Relaxed structures: amorphous SiO2/HfO2 with an oxide layer of 75% Ba and 25% Bi

Each slab has the added oxide between SiO2 below and HfO2 above. Learned potentials melted, quenched and relaxed it. DFT then relaxed only its middle, for up to 12 steps.

A slab (Ba6Bi2Hf24O105Si24), relaxed in r2SCAN:
161
Lattice="10.5 0 0 0 10.5 0 0 0 30" pbc="T T F"
O 1.267 0.123 5.402
O 0.49 7.967 5.506
O 6.557 0.323 5.596
O 2.345 2.781 5.574
O 9.202 10.196 5.643
O 3.813 0.568 5.714
O 9.549 5.747 5.895
Si 2.338 1.19 6.031
O 5.148 8.707 6.003
Si 0.176 9.542 5.974
O 1.743 5.409 6.059
O 7.135 4.186 6.22
O 4.388 4.452 6.287
Si 0.481 6.482 6.292
O 7.004 6.656 6.316
Si 5.132 10.328 6.259
Si 2.765 4.144 6.429
Si 7.849 10.387 6.527
Si 8.097 5.47 6.596
Si 6.256 7.944 6.934
Si 5.749 4.013 7.11
O 7.51 8.94 7.198
O 1.971 1.234 7.615
O 0.181 9.492 7.588
O 5.652 2.505 7.664
O 7.8 0.941 7.789
O 5.297 0.058 7.885
O 0.517 6.892 7.866
O 2.685 3.723 7.999
O 8.501 5.274 8.171
O 5.387 7.601 8.265
Si 6.307 1.23 8.436
O 5.978 4.854 8.501
Si 2.272 2.344 8.745
Si 0.326 8.301 8.656
Si 7.386 5.062 9.318
O 0.898 2.447 9.537
Si 4.819 8.332 9.646
O 3.464 1.902 9.738
O 9.518 8.074 9.662
O 1.532 8.539 9.677
O 3.99 9.76 9.71
O 5.96 1.157 9.997
O 7.653 3.67 10.107
Si 4.388 0.704 10.333
O 7.609 6.297 10.35
O 3.756 7.349 10.369
O 6.063 8.662 10.606
Si 8.8 7.291 10.912
O 10.186 4.14 11.011
Si 2.369 8.031 11.014
Si 0.411 2.653 11.065
O 9.394 1.929 11.318
Si 8.729 3.456 11.302
O 1.726 6.668 11.657
O 4.292 0.73 11.929
O 9.741 6.521 11.947
O 8.15 8.415 11.924
O 1.497 2.314 12.133
Ba 3.093 4.429 12.13
Si 6.588 8.813 12.127
O 2.386 9.166 12.105
O 5.935 2.539 12.655
O 8.111 3.961 12.68
Ba 0.02 10.166 12.653
O 6.622 10.345 12.655
O 5.745 5.175 12.944
Si 0.601 6.488 12.896
Si 5.494 0.997 13.002
O 5.734 7.849 13.115
Si 6.638 3.833 13.367
O 1.048 5.095 13.566
Si 5.383 6.462 13.97
O 0.545 7.686 13.967
O 3.77 6.328 14.176
O 4.971 0.849 14.475
Ba 3.129 9.643 14.831
O 0.487 0.238 14.915
O 6.777 3.749 14.92
O 6.178 6.451 15.342
Bi 8.226 5.803 15.589
Bi 2.31 5.887 15.77
Ba 0.699 2.311 16.174
Ba 0.107 8.82 16.397
Ba 5.268 2.424 16.468
O 2.855 0.825 16.84
O 2.801 7.674 16.762
O 8.586 4.225 16.893
O 3.257 4.321 16.862
O 8.458 7.49 16.859
O 9.447 2.256 18.633
O 1.567 9.414 18.649
O 4.137 9.456 18.631
O 9.427 9.521 18.636
O 6.894 2.312 18.671
O 4.143 2.389 18.744
O 1.593 2.489 18.66
O 1.931 5.922 18.736
O 7.011 5.872 18.688
O 9.563 5.929 18.739
O 6.942 9.486 18.744
Hf 2.981 0.652 18.816
Hf 2.877 7.847 18.824
Hf 2.895 4.05 18.906
Hf 8.372 4.174 18.884
Hf 8.286 7.642 18.889
Hf 8.228 0.651 19.177
O 4.524 7.408 19.952
O 4.523 4.395 20.061
Hf 5.591 2.407 20.222
Hf 0.424 5.929 20.221
Hf 5.553 9.375 20.152
Hf 0.324 2.378 20.251
Hf 5.835 5.9 20.283
Hf 0.314 9.437 20.263
O 4.517 0.639 20.402
O 9.779 4.131 20.403
O 9.74 7.699 20.411
O 1.726 0.674 20.614
O 9.664 0.651 20.609
O 1.774 7.723 20.646
O 6.982 0.7 20.737
O 1.778 4.14 20.682
O 7.033 4.112 20.669
O 7.007 7.674 20.67
O 0.614 2.415 22.35
O 5.858 5.915 22.34
O 5.861 9.411 22.348
O 5.861 2.421 22.355
O 0.606 5.919 22.353
O 0.608 9.41 22.355
O 3.139 2.413 22.549
O 8.387 2.417 22.543
O 3.132 5.915 22.542
O 3.135 9.413 22.543
O 8.385 5.918 22.552
O 8.386 9.418 22.556
Hf 2.023 0.663 22.834
Hf 7.274 0.667 22.839
Hf 2.022 4.164 22.833
Hf 7.271 4.168 22.833
Hf 2.018 7.664 22.837
Hf 7.273 7.666 22.834
Hf 4.607 2.415 23.938
Hf 9.858 2.417 23.932
Hf 4.608 5.914 23.925
Hf 9.856 5.916 23.941
Hf 4.607 9.412 23.931
Hf 9.859 9.416 23.942
O 0.651 0.666 24.305
O 5.9 0.664 24.306
O 0.651 4.168 24.305
O 5.901 4.171 24.305
O 0.65 7.667 24.315
O 5.9 7.661 24.301
O 3.46 0.662 24.361
O 8.711 0.673 24.367
O 3.46 4.166 24.359
O 8.709 4.165 24.362
O 3.46 7.664 24.358
O 8.708 7.667 24.367

A slab (Ba6Bi2Hf24O105Si24), relaxed in r2SCAN:
161
Lattice="10.5 0 0 0 10.5 0 0 0 30" pbc="T T F"
O 7.506 3.908 5.329
O 5.923 6.235 5.519
O 10.264 2.8 5.606
Si 8.931 3.667 6.115
Si 6.281 4.722 6.09
O 3.517 6.931 6.148
O 1.143 0.468 6.237
O 2.437 2.69 6.243
O 4.933 3.802 6.162
O 5.306 8.948 6.161
O 9.44 5.187 6.425
Si 5.055 7.336 6.384
O 4.754 1.205 6.454
Si 0.943 2.064 6.522
O 1.452 8.335 6.643
Si 3.985 2.627 6.791
O 1.377 5.684 6.968
Si 4.836 10.209 7.119
Si 2.263 7.018 7.151
Si 1.723 9.815 7.221
O 8.547 2.899 7.498
O 3.308 9.922 7.547
O 6.855 5.044 7.579
Si 10.419 5.594 7.646
O 5.298 7.05 7.972
O 0.447 2.175 8.091
O 3.798 2.827 8.396
O 10.167 6.987 8.423
O 5.816 10.239 8.425
Si 6.586 6.3 8.564
O 7.691 7.498 8.629
O 1.031 9.946 8.643
Si 9.658 3 8.677
O 2.628 7.058 8.731
O 10.247 4.505 8.829
O 8.626 0.031 8.912
Si 7.04 0.113 9.476
Si 9.066 7.32 9.544
Si 10.095 10.058 9.559
O 2.375 4.6 9.784
O 6.82 1.672 9.946
Si 3.357 3.28 9.905
O 6.301 5.837 10.049
O 9.28 2.431 10.093
Si 2.468 6.198 10.137
O 9.648 8.651 10.206
O 4.671 3.872 10.713
O 8.948 6.225 10.696
Ba 2.925 9.513 10.739
O 0.15 0.354 10.837
O 2.678 2.134 10.785
O 3.928 6.423 10.839
O 6.862 9.711 10.799
Si 7.876 2.461 10.897
Si 5.135 5.381 11.059
O 1.401 6.856 11.069
O 7.667 4.022 11.18
Si 8.801 5.036 11.78
O 8.056 1.794 12.317
O 10.166 4.407 12.315
O 4.673 9.28 12.338
Si 6.23 9.313 12.286
Si 0.302 0.168 12.467
Bi 1.58 3.352 12.598
O 5.602 5.541 12.589
O 6.938 7.887 12.627
O 1.401 9.587 12.804
O 0.545 1.635 13.098
O 8.151 5.691 13.117
O 9.374 10.207 13.149
Si 6.715 6.46 13.358
O 6.769 10.376 13.439
Si 8.148 0.737 13.526
Ba 0.521 7.186 13.483
O 1.825 3.174 14.773
O 8.288 1.453 14.942
O 6.423 6.49 14.905
O 1.924 5.821 15.101
O 9.355 6.881 15.567
Ba 8.488 4.615 15.684
Bi 8.53 8.712 15.652
Si 1.804 4.413 15.863
Ba 0.232 1.39 16.096
Ba 5.934 1.25 16.197
Ba 4.376 6.657 16.252
O 10.236 9.459 16.722
O 0.453 4.033 16.772
O 3.178 4.268 16.765
O 6.73 9.236 16.796
O 6.538 3.534 16.982
O 8.862 2.778 18.443
O 8.586 8.033 18.507
O 4.851 8.098 18.544
O 5.092 0.131 18.591
O 8.559 0.065 18.631
O 1.577 0.181 18.559
O 8.568 5.266 18.605
O 5.135 5.431 18.559
O 1.725 8.184 18.594
O 1.57 5.482 18.689
Hf 10.32 9.242 18.729
Hf 6.861 4.041 18.819
Hf 3.319 4.288 18.768
Hf 6.89 9.249 18.788
Hf 10.43 4.064 18.935
O 1.828 2.931 19.033
Hf 3.317 9.321 19.109
O 4.646 2.881 19.203
Hf 8.656 1.458 20.069
Hf 8.572 6.681 20.085
Hf 5.261 1.322 20.207
Hf 1.438 1.353 20.187
O 6.937 2.538 20.188
Hf 5.094 6.724 20.153
Hf 1.568 6.794 20.169
O 6.807 7.826 20.272
O 10.32 7.834 20.286
O 10.328 2.605 20.445
O 10.35 0.044 20.546
O 6.86 0.036 20.599
O 3.335 0.327 20.597
O 6.801 5.338 20.599
O 10.324 5.329 20.592
O 3.369 5.355 20.587
O 3.336 7.977 20.58
O 1.591 1.247 22.286
O 8.592 1.246 22.287
O 5.091 1.251 22.286
O 1.59 6.494 22.27
O 5.087 6.498 22.269
O 8.593 6.495 22.273
O 1.591 3.965 22.47
O 5.092 3.97 22.473
O 8.595 3.965 22.468
O 1.59 9.22 22.477
O 5.092 9.223 22.48
O 8.59 9.219 22.477
Hf 6.844 5.081 22.749
Hf 3.341 5.081 22.751
Hf 10.343 5.082 22.752
Hf 3.341 10.334 22.768
Hf 6.842 10.335 22.77
Hf 10.341 10.334 22.768
Hf 1.591 2.497 23.868
Hf 5.093 2.499 23.867
Hf 8.593 2.499 23.867
Hf 1.59 7.74 23.859
Hf 5.09 7.741 23.859
Hf 8.591 7.743 23.86
O 3.342 1.199 24.243
O 6.842 1.202 24.245
O 10.344 1.2 24.244
O 3.339 6.444 24.227
O 6.839 6.447 24.223
O 10.344 6.445 24.228
O 3.34 3.642 24.284
O 6.844 3.644 24.282
O 10.341 3.644 24.286
O 3.339 8.885 24.288
O 6.841 8.887 24.292
O 10.339 8.887 24.29

A slab (Ba6Bi2Hf24O105Si24), relaxed in r2SCAN:
161
Lattice="10.5 0 0 0 10.5 0 0 0 29" pbc="T T F"
O 0.204 5.249 5.015
O 2.096 7.242 5.148
O 9.776 2.42 5.269
O 7.091 1.838 5.415
O 10 7.893 5.37
O 7.37 8.236 5.353
O 4.869 7.239 5.484
O 8.949 10.359 5.479
Si 0.604 6.722 5.635
Si 8.625 1.405 5.901
Si 10.411 3.842 5.851
O 4.255 3.054 6.02
Si 3.409 7.758 5.992
Si 8.78 8.806 5.951
O 3.461 9.398 6.017
Si 6.324 7.329 6.205
Si 5.748 2.313 6.302
O 1.421 3.504 6.434
O 7.015 5.874 6.395
O 5.224 0.851 6.824
O 9.135 4.276 6.764
Si 2.862 2.906 6.941
Si 3.783 0.12 7.048
O 2.651 1.291 7.011
O 6.499 3.457 7.174
Si 7.624 4.631 7.219
O 0.657 6.54 7.252
O 8.755 1.414 7.544
O 3.221 7.095 7.471
O 8.639 8.682 7.6
O 6.136 8.044 7.669
Si 1.826 6.92 8.294
O 3.176 3.6 8.4
O 3.758 9.966 8.509
Si 7.291 8.768 8.559
O 7.843 4.937 8.782
O 7.026 10.352 8.807
Si 8.189 0.979 8.987
O 1.708 8.292 9.173
O 1.893 5.73 9.388
O 7.524 2.311 9.615
Si 2.569 4.278 9.721
Si 2.637 9.598 9.656
O 1.569 0.3 9.883
O 9.398 0.386 9.851
Si 7.966 3.823 9.986
O 7.366 8.041 9.99
O 1.47 3.297 10.301
O 9.489 3.839 10.467
O 5.148 6.62 10.659
Si 0.207 0.315 10.827
O 3.725 4.5 10.831
O 3.453 9.263 11.002
O 6.981 4.192 11.21
Si 6.402 7.514 11.175
Si 0.242 3.298 11.375
O 0.126 1.702 11.729
Si 4.159 5.818 11.718
O 0.229 9.545 11.764
Ba 0.367 6.957 11.895
O 5.194 0.471 12.136
O 7.431 6.602 12.09
O 5.763 8.575 12.175
Si 4.428 9.559 12.304
Si 6.876 5.132 12.51
O 2.965 6.507 12.466
Bi 4.749 2.409 12.65
O 0.435 4.293 12.584
O 5.276 5.268 12.859
O 3.159 1.839 13.723
O 7.698 4.54 13.749
O 3.676 9.326 13.681
O 9.671 7.877 14.041
Ba 1.065 10.043 14.21
Bi 7.918 8.934 14.522
O 6.023 2.593 14.554
O 8.947 0.268 14.817
Ba 1.487 3.351 14.805
Si 7.194 3.592 15.028
Ba 3.778 7.125 15.327
O 8.542 2.803 15.524
Ba 4.489 0.583 15.77
Ba 9.515 6.155 15.905
Si 9.175 1.34 16.012
O 6.848 4.72 16.141
O 1.9 8.619 16.113
O 5.655 8.778 16.14
O 0.274 1.525 16.167
O 1.518 5.345 16.266
O 8.221 8.296 16.489
O 2.877 2.385 16.81
O 8.418 0.915 17.39
Hf 6.669 8.502 17.788
O 3.068 10.339 17.914
Hf 1.666 1.537 18.003
O 5.531 6.745 17.96
O 2.907 6.893 18.028
Hf 1.771 8.683 18.041
O 5.538 3.168 18.11
O 0.294 7.017 18.116
O 0.443 10.275 18.112
O 0.653 3.41 18.228
Hf 6.631 5.004 18.156
Hf 1.526 5.347 18.192
O 5.908 10.483 18.215
O 8.113 6.282 18.471
Hf 6.978 1.729 18.632
O 8.079 3.584 18.586
O 8.354 8.84 19.231
O 3.075 4.892 19.498
O 3.081 1.685 19.616
Hf 4.24 6.907 19.578
Hf 9.49 7.117 19.633
Hf 4.284 10.314 19.568
Hf 9.624 10.351 19.606
Hf 9.739 3.238 19.658
Hf 4.241 3.278 19.677
O 3.098 8.642 19.782
O 8.383 1.48 19.991
O 5.643 5.08 20.048
O 0.038 5.175 20.021
O 5.591 8.532 19.958
O 0.404 1.583 20.057
O 0.301 8.659 20.146
O 5.601 1.608 20.172
O 4.423 3.354 21.744
O 9.674 3.353 21.738
O 4.423 6.853 21.74
O 9.673 6.86 21.74
O 4.423 10.354 21.742
O 9.674 10.355 21.741
O 1.702 3.357 21.937
O 6.95 3.351 21.937
O 1.701 6.859 21.933
O 6.951 6.855 21.939
O 1.702 10.358 21.935
O 6.952 10.352 21.941
Hf 0.588 1.607 22.224
Hf 5.836 1.601 22.227
Hf 0.587 5.109 22.221
Hf 5.837 5.103 22.226
Hf 0.584 8.608 22.222
Hf 5.837 8.604 22.227
Hf 3.173 3.356 23.328
Hf 8.424 3.352 23.324
Hf 3.171 6.857 23.324
Hf 8.424 6.856 23.327
Hf 3.171 10.355 23.327
Hf 8.425 10.353 23.329
O 4.468 1.604 23.701
O 9.719 1.607 23.697
O 2.027 5.109 23.748
O 4.47 5.108 23.7
O 7.279 5.103 23.749
O 9.72 5.108 23.694
O 4.462 8.604 23.694
O 9.715 8.608 23.696
O 2.026 1.608 23.753
O 7.277 1.604 23.754
O 2.021 8.608 23.752
O 7.272 8.604 23.759

A slab (Ba6Bi2Hf24O105Si24), relaxed in r2SCAN:
161
Lattice="10.5 0 0 0 10.5 0 0 0 30" pbc="T T F"
O 7.592 0.254 5.413
O 5.003 0.852 5.404
O 8.409 8.034 5.418
O 10.147 10.115 5.639
O 2.281 0.068 5.69
O 7.334 5.437 5.791
O 4.732 4.597 5.853
Si 8.635 9.6 5.941
O 6.743 2.852 5.959
Si 6.46 1.243 6.074
O 2.041 4.934 6.127
Si 3.574 0.929 6.202
O 3.147 2.494 6.157
O 9.927 5.965 6.224
Si 8.407 6.592 6.249
Si 6.264 4.363 6.409
Si 3.355 4.049 6.542
Si 0.918 10.482 6.588
Si 0.693 5.272 6.995
O 0.814 1.424 7.31
O 8.428 9.501 7.55
O 3.861 0.274 7.678
O 6.341 0.931 7.666
O 0.218 3.897 7.659
O 7.872 6.981 7.741
O 0.94 9.397 7.792
O 5.873 8.886 7.857
O 6.105 4.55 8.04
O 3.555 4.084 8.167
O 1.153 6.205 8.222
Si 7.405 8.448 8.246
Si 5.293 10.36 8.318
Si 0.314 2.493 8.4
O 9.287 2.164 8.794
Si 4.897 4.13 9.081
Si 0.598 9.351 9.398
O 1.22 2.558 9.748
O 5.292 2.685 9.668
Si 1.149 6.479 9.819
O 9.821 10.296 9.804
O 0.23 7.861 9.877
O 7.426 8.309 9.884
O 5.078 10.388 9.897
Si 9.074 1.196 10.084
O 4.801 5.22 10.214
O 1.885 9.838 10.25
O 2.67 6.838 10.282
O 7.498 1.155 10.36
Ba 8.443 5.569 10.504
O 0.444 5.338 10.615
Si 6.386 2.309 10.814
O 5.052 7.672 10.873
Si 4.046 6.419 10.995
Si 0.922 2.408 11.348
Si 6.566 8.096 11.32
O 9.842 1.881 11.386
O 7.133 3.549 11.406
Si 5.128 10.456 11.508
Si 2.125 10.177 11.826
O 1.919 1.294 11.931
O 5.514 1.477 11.938
O 6.342 9.542 12.048
O 3.734 10.026 12.195
O 7.26 7.095 12.309
O 1.127 3.581 12.42
O 3.874 5.848 12.482
O 9.371 5.113 12.785
O 1.315 9.408 12.935
Si 0.388 4.862 13.156
O 1.449 6.086 13.434
Ba 8.266 2.776 13.564
Si 3.048 6.024 13.901
Bi 3.915 2.832 14.079
Bi 9.805 8.57 14.271
O 0.126 4.205 14.704
O 3.703 7.271 14.65
O 3.255 4.688 14.794
O 5.901 3.033 14.86
Ba 6.389 6.795 15.11
Ba 2.901 9.612 15.11
O 7.974 9.127 15.395
O 2.952 1.715 15.509
O 9.631 6.726 15.477
O 8.139 4.538 15.66
Si 9.665 5.125 15.693
O 0.451 9.422 15.73
O 8.077 1.58 16.017
Hf 6.846 3.182 16.62
Hf 7.232 10.384 16.733
Ba 0.913 2.248 16.947
O 10.342 4.767 17.119
O 5.552 4.686 17.164
O 5.712 8.889 17.176
O 5.825 1.462 17.358
Ba 10.167 8.227 17.887
O 8.338 10.126 18.328
O 8.101 3.393 18.478
O 3.279 3.132 18.593
O 8.39 6.526 18.622
O 3.373 6.788 18.569
Hf 4.489 4.944 18.77
O 3.88 10.198 18.843
Hf 4.844 8.313 18.884
Hf 4.727 1.611 19.018
Hf 9.617 4.88 18.977
O 1.437 1.165 19.454
O 0.364 3.494 19.648
O 0.517 6.178 19.568
O 5.684 6.386 19.554
O 5.572 3.484 19.74
O 1.282 8.67 19.795
O 6.406 8.736 20.039
O 6.358 1.116 20.081
Hf 2.102 3.007 20.279
Hf 7.436 2.953 20.305
Hf 2.181 6.856 20.26
Hf 7.479 6.895 20.294
Hf 2.393 10.181 20.286
Hf 7.842 10.195 20.276
O 3.145 4.925 20.63
O 8.775 1.448 20.823
O 3.568 1.494 20.831
O 8.392 4.901 20.755
O 3.642 8.395 20.783
O 8.807 8.441 20.806
O 2.283 3.183 22.428
O 7.531 3.187 22.439
O 2.28 6.687 22.432
O 7.527 6.689 22.445
O 2.278 10.178 22.428
O 7.526 10.182 22.441
O 4.811 3.183 22.629
O 10.058 3.184 22.633
O 4.81 6.683 22.626
O 10.056 6.684 22.633
O 4.807 10.18 22.634
O 10.054 10.18 22.637
Hf 3.698 1.431 22.911
Hf 8.946 1.432 22.922
Hf 3.696 4.932 22.91
Hf 8.944 4.933 22.925
Hf 3.693 8.431 22.913
Hf 8.94 8.432 22.927
Hf 1.036 3.18 24.016
Hf 6.281 3.181 24.022
Hf 1.031 6.681 24.018
Hf 6.275 6.682 24.026
Hf 1.034 10.178 24.017
Hf 6.279 10.18 24.026
O 2.329 1.429 24.381
O 5.134 1.433 24.445
O 7.576 1.434 24.393
O 10.389 1.432 24.445
O 2.329 4.928 24.385
O 5.133 4.934 24.442
O 7.576 4.929 24.4
O 10.388 4.934 24.447
O 2.329 8.434 24.392
O 5.132 8.428 24.445
O 7.576 8.436 24.405
O 10.387 8.429 24.449

A slab (Ba6Bi2Hf24O105Si24), relaxed in r2SCAN:
161
Lattice="10.5 0 0 0 10.5 0 0 0 30" pbc="T T F"
O 1.678 7.81 5.323
O 2.26 10.498 5.556
O 1.025 2.388 5.766
O 1.518 5.007 5.821
O 9.948 6.637 5.788
O 4.038 8.484 5.975
O 7.526 5.428 6.094
Si 1.042 6.544 6.105
Si 2.509 8.99 6.081
Si 2.102 1.363 6.431
O 3.497 2.172 6.421
O 5.747 3.474 6.496
Si 0.705 3.779 6.541
O 9.637 4.157 6.514
O 5.216 6.1 6.456
O 5.687 0.768 6.581
Si 9.001 5.64 6.643
Si 6.244 4.941 6.942
Si 4.978 2.168 7.036
Si 4.938 7.596 6.984
O 6.199 8.6 7.256
O 2.074 9.091 7.634
O 1.365 6.654 7.704
Si 6.011 10.142 7.723
O 1.629 1.094 7.98
O 0.963 3.523 8.143
O 8.922 6.267 8.135
O 7.383 0.137 8.39
O 9.574 1.588 8.439
O 4.189 7.248 8.352
O 6.573 4.87 8.549
Si 1.471 7.997 8.629
O 4.911 2.234 8.679
O 4.709 10.22 8.748
Si 0.591 2.062 8.783
O 10.448 8.305 9.056
Si 8.236 1.189 9.258
Si 9.441 7.068 9.433
O 7.455 2.582 9.466
Si 4.609 1.009 9.717
Si 6.867 4.012 9.908
Si 3.817 7.269 9.914
O 2.295 7.823 9.99
O 8.184 7.746 10.231
O 3.169 0.925 10.404
O 0.822 2.047 10.375
O 3.783 5.763 10.451
O 10.138 6.031 10.501
O 8.703 0.589 10.681
O 4.745 8.284 10.739
O 5.537 3.919 10.834
O 5.72 1.071 10.896
O 7.958 4.7 10.881
Si 2.204 1.935 11.197
O 2.945 3.359 11.262
Si 4.118 4.495 11.387
Si 9.273 5.261 11.688
Si 8.142 7.92 11.841
Si 8.781 0.221 12.237
Si 5.058 8.505 12.319
O 9.076 9.133 12.349
O 6.661 8.153 12.393
Si 5.788 0.892 12.512
O 8.65 6.558 12.565
O 1.958 1.338 12.678
O 9.942 4.317 12.745
O 4.939 10.037 12.814
O 7.362 0.598 12.929
O 4.128 4.862 12.93
O 9.909 0.96 13.117
O 4.247 7.541 13.238
O 5.296 1.987 13.531
Si 0.894 0.737 13.811
Ba 6.223 5.936 13.986
Ba 2.105 6.999 14.257
O 1.197 9.73 14.273
Ba 3.318 3.103 14.426
O 1.01 1.783 15.032
Ba 9.258 3.236 15.115
O 6.426 8.008 15.666
Ba 6.204 0.263 15.761
O 6.895 4.214 15.836
O 3.513 8.815 15.883
O 4.433 5.747 16.037
O 1.126 4.944 16.375
Bi 1.741 9.674 16.566
O 0.89 7.726 16.676
O 8.284 1.327 16.787
Hf 4.892 7.678 16.89
Hf 5.522 4.383 17.125
O 4.664 2.401 17.221
Ba 8.522 7.563 17.218
Bi 1.665 3.052 17.357
O 6.116 6.319 17.949
Hf 1.478 6.308 18.028
O 5.865 9.284 18.033
O 3.271 7.391 18.338
O 10.307 2.797 18.416
O 2.823 4.68 18.38
O 9.802 9.894 18.395
O 3.116 10.076 18.482
Hf 8.792 1.143 18.623
O 10.107 5.671 18.639
Hf 4.343 1.156 18.931
O 6.49 4.109 18.9
O 6.621 1.117 19.198
O 2.597 2.182 19.244
O 1.183 7.711 19.702
O 7.758 7.744 19.719
Hf 6.402 6.199 19.914
Hf 3.143 8.689 19.946
Hf 9.89 4.206 19.976
Hf 6.5 9.373 19.962
O 8.645 2.512 20.192
Hf 3.167 3.859 20.219
Hf 10.249 9.061 20.179
O 5.11 7.783 20.252
O 4.72 2.46 20.447
Hf 6.695 2.899 20.388
O 1.277 4.678 20.621
O 1.271 10.141 20.646
O 8.38 10.224 20.57
O 4.652 10.266 20.555
O 4.761 5.108 20.671
O 8.114 5.077 20.666
O 3.015 3.783 22.276
O 6.517 3.783 22.277
O 10.018 3.784 22.279
O 3.017 9.033 22.265
O 6.514 9.035 22.265
O 10.017 9.038 22.263
O 3.016 1.059 22.459
O 6.516 1.059 22.463
O 10.016 1.064 22.461
O 3.017 6.307 22.471
O 6.518 6.307 22.469
O 10.017 6.31 22.459
Hf 1.266 10.444 22.747
Hf 4.765 10.443 22.745
Hf 8.266 10.446 22.746
Hf 1.266 5.192 22.76
Hf 4.767 5.193 22.761
Hf 8.267 5.192 22.761
Hf 10.017 7.78 23.846
Hf 3.017 2.525 23.855
Hf 6.516 2.525 23.857
Hf 10.017 2.526 23.859
Hf 3.017 7.781 23.852
Hf 6.518 7.782 23.852
O 1.268 3.818 24.232
O 4.765 3.818 24.23
O 8.265 3.818 24.233
O 1.265 9.071 24.218
O 4.764 9.072 24.219
O 8.263 9.071 24.215
O 1.266 1.376 24.278
O 4.765 1.376 24.276
O 8.266 1.376 24.279
O 1.262 6.631 24.281
O 4.767 6.631 24.284
O 8.27 6.632 24.281

A slab (Ba6Bi2Hf24O105Si24), relaxed in r2SCAN:
161
Lattice="10.5 0 0 0 10.5 0 0 0 30" pbc="T T F"
O 0.426 2.668 5.347
O 5.72 2.302 5.412
O 3.056 2.138 5.469
O 8.345 2.953 5.5
O 6.562 4.777 5.978
Si 6.883 3.196 6.107
Si 9.728 3.36 6.208
Si 4.426 1.811 6.26
Si 1.737 2.535 6.303
O 10.031 4.957 6.333
O 4.343 6.039 6.302
O 3.531 8.483 6.38
O 1.696 6.511 6.481
O 4.562 0.267 6.637
Si 3.181 6.99 6.882
Si 5.746 5.693 7.027
O 1.871 3.975 7.071
Si 0.891 5.282 7.173
O 1.403 1.349 7.379
O 6.633 6.939 7.515
Si 4.098 9.515 7.503
O 4.299 2.592 7.683
O 6.863 2.815 7.702
O 9.836 2.84 7.762
O 9.449 0.381 8.237
Si 0.095 1.511 8.335
O 5.412 4.876 8.388
O 5.341 8.984 8.392
Si 5.512 3.273 8.502
O 3.284 7.019 8.517
O 7.892 8.933 8.564
O 0.522 5.616 8.711
Si 6.588 8.017 8.719
O 2.936 9.624 8.655
Si 8.386 10.31 9.296
O 7.119 0.795 9.431
Si 2.791 8.212 9.606
O 0.538 1.631 9.849
O 5.597 2.767 9.998
Ba 8.493 3.362 10.158
Si 0.399 6.195 10.231
O 6.714 7.348 10.164
O 1.408 7.508 10.231
O 9.169 0.007 10.729
O 4.992 0.287 10.741
Si 6.174 1.36 10.665
O 9.413 6.783 10.674
O 3.616 8.572 10.956
O 0.694 4.835 11.126
Si 7.77 6.641 11.207
Si 10.499 0.915 11.259
O 7.498 5.106 11.322
Si 4.389 9.742 11.819
O 7.041 1.807 11.893
O 10.198 2.428 11.988
O 2.27 2.649 12.012
O 0.877 10.43 12.061
Si 0.94 3.58 12.265
O 7.586 7.388 12.626
O 5.556 9.071 12.684
O 3.467 0.181 12.76
Si 2.91 1.657 13.181
Ba 10.263 8.545 13.342
O 0.847 4.25 13.693
Si 6.688 8.382 13.675
Bi 8.549 4.273 13.757
O 4.073 2.526 13.889
O 6.46 4.076 14.016
O 7.856 9.334 14.184
O 1.773 1.524 14.315
Bi 6.095 2.022 14.31
O 5.815 7.66 14.865
O 8.823 5.968 14.981
O 0.329 10.007 15.274
O 8.437 3.165 15.518
Si 1.149 0.797 15.643
Ba 2.197 3.85 15.87
O 2.695 8.032 15.939
O 0.174 7.304 16.181
O 0.3 2.007 16.32
O 5.67 10.088 16.259
O 5.716 2.437 16.39
Hf 4.603 8.367 16.423
Ba 6.326 5.026 16.492
Si 9.446 6.223 16.467
Ba 8.694 9.446 16.595
O 2.387 0.651 16.694
Si 1.559 7.615 17.015
O 10.158 4.93 17.174
Hf 9.246 2.876 17.276
O 8.288 6.887 17.343
O 4.626 6.68 17.42
Hf 6.026 0.937 17.622
O 8.099 1.318 17.773
O 1.918 6.172 17.79
O 1.295 8.816 18.084
O 4 9.254 18.338
O 7.888 4.026 18.392
Hf 2.588 0.274 18.618
O 4.311 1.338 18.617
O 4.156 4.079 18.641
O 7.11 9.643 18.607
O 0.272 3.154 18.853
Hf 3.588 5.952 19.103
O 0.63 0.325 19.372
Hf 0.437 5.173 19.363
O 10.285 7.034 19.607
O 6.372 1.822 19.857
Ba 7.683 7.092 19.927
O 5.102 6.906 20.005
Hf 7.681 0.16 20.14
Hf 4.418 2.784 20.07
O 2.528 7.434 20.091
Hf 0.742 8.697 20.112
O 2.541 1.953 20.196
Hf 7.7 3.398 20.226
Hf 4.242 8.637 20.28
Hf 0.537 1.998 20.429
O 2.115 4.807 20.378
O 8.987 1.784 20.503
O 9.391 4.622 20.701
O 9.313 9.515 20.705
O 2.522 9.808 20.693
O 5.928 4.256 20.753
O 5.902 9.77 20.815
O 0.64 3.184 22.369
O 4.142 3.184 22.365
O 7.65 3.182 22.369
O 0.64 8.435 22.358
O 4.141 8.436 22.359
O 7.645 8.431 22.361
O 7.643 0.459 22.55
O 0.64 0.462 22.552
O 4.144 0.462 22.555
O 0.638 5.709 22.561
O 4.14 5.708 22.562
O 7.643 5.708 22.561
Hf 2.39 9.848 22.839
Hf 5.892 9.845 22.842
Hf 9.391 9.842 22.838
Hf 2.388 4.595 22.851
Hf 5.891 4.596 22.852
Hf 9.39 4.591 22.855
Hf 0.64 1.927 23.948
Hf 4.143 1.931 23.947
Hf 7.644 1.924 23.948
Hf 0.639 7.183 23.944
Hf 4.138 7.184 23.945
Hf 7.641 7.181 23.947
O 2.392 3.222 24.322
O 5.89 3.222 24.322
O 9.392 3.219 24.33
O 2.387 8.475 24.311
O 5.887 8.476 24.317
O 9.391 8.474 24.317
O 2.391 0.78 24.367
O 5.895 0.78 24.371
O 9.389 0.775 24.368
O 2.388 6.034 24.375
O 5.89 6.036 24.374
O 9.388 6.032 24.378
